Relaxed crystal structures

RbKC2 (Pnma), relaxed in r2SCAN:
{"group": "Pnma", "cell": {"a": 7.84, "b": 5.775, "c": 8.953}, "sites": [["Rb", "4c", 0.0257, 0.25, 0.1787], ["K", "4c", 0.1391, 0.25, 0.5902], ["C", "8d", 0.2368, 0.641, 0.3966]]}

K2C2 (Pnma), relaxed in r2SCAN:
{"group": "Pnma", "cell": {"a": 7.504, "b": 5.628, "c": 9.03}, "sites": [["K", "4c", 0.0321, 0.25, 0.1693], ["K", "4c", 0.1394, 0.25, 0.5854], ["C", "8d", 0.2513, 0.6383, 0.3904]]}

K2BeC4 (I-42d), relaxed in r2SCAN:
{"group": "I-42d", "cell": {"a": 6.224, "c": 12.817}, "sites": [["Be", "4a", 0, 0, 0], ["K", "8d", 0.6667, 0.25, 0.125], ["C", "16e", 0.1406, 0.182, 0.0895]]}

K2MgC4 (Pn-3m), relaxed in r2SCAN:
{"group": "Pn-3m", "origin": 2, "cell": {"a": 6.615}, "sites": [["Mg", "2a", 0.25, 0.25, 0.25], ["K", "4c", 0.5, 0.5, 0.5], ["C", "8e", 0.0545, 0.0545, 0.0545]]}

K2CaC4 (Pn-3m), relaxed in r2SCAN:
{"group": "Pn-3m", "origin": 2, "cell": {"a": 7.098}, "sites": [["Ca", "2a", 0.25, 0.25, 0.25], ["K", "4c", 0.5, 0.5, 0.5], ["C", "8e", 0.0509, 0.0509, 0.0509]]}

K2CaC4 (P42/nnm), relaxed in r2SCAN:
{"group": "P4_2/nnm", "origin": 1, "cell": {"a": 7.285, "c": 7.138}, "sites": [["Ca", "2a", 0, 0, 0], ["K", "4c", 0, 0.5, 0], ["C", "8m", 0.2027, 0.2027, 0.195]]}

K2MgC4 (P42/nnm), relaxed in r2SCAN:
{"group": "P4_2/nnm", "origin": 1, "cell": {"a": 6.827, "c": 6.59}, "sites": [["Mg", "2a", 0, 0, 0], ["K", "4c", 0, 0.5, 0], ["C", "8m", 0.1951, 0.1951, 0.1997]]}

RbAlC4 (P6222), relaxed in r2SCAN:
{"group": "P6_222", "cell": {"a": 8.445, "c": 8.422}, "sites": [["Al", "3c", 0.5, 0, 0], ["Rb", "3d", 0.5, 0, 0.5], ["C", "12k", 0.4579, 0.166, 0.1298]]}

Rb2C2 (P-62m), relaxed in r2SCAN:
{"group": "P-62m", "cell": {"a": 8.124, "c": 5.757}, "sites": [["Rb", "3f", 0.2667, 0, 0], ["Rb", "3g", 0.5945, 0, 0.5], ["C", "2e", 0, 0, 0.3907], ["C", "4h", "1/3", "2/3", 0.1094]]}

K3AlC6 (Pm-3m), relaxed in r2SCAN:
{"group": "Pm-3m", "cell": {"a": 5.664}, "sites": [["Al", "1a", 0, 0, 0], ["K", "3c", 0, 0.5, 0.5], ["C", "6e", 0.3894, 0, 0]]}
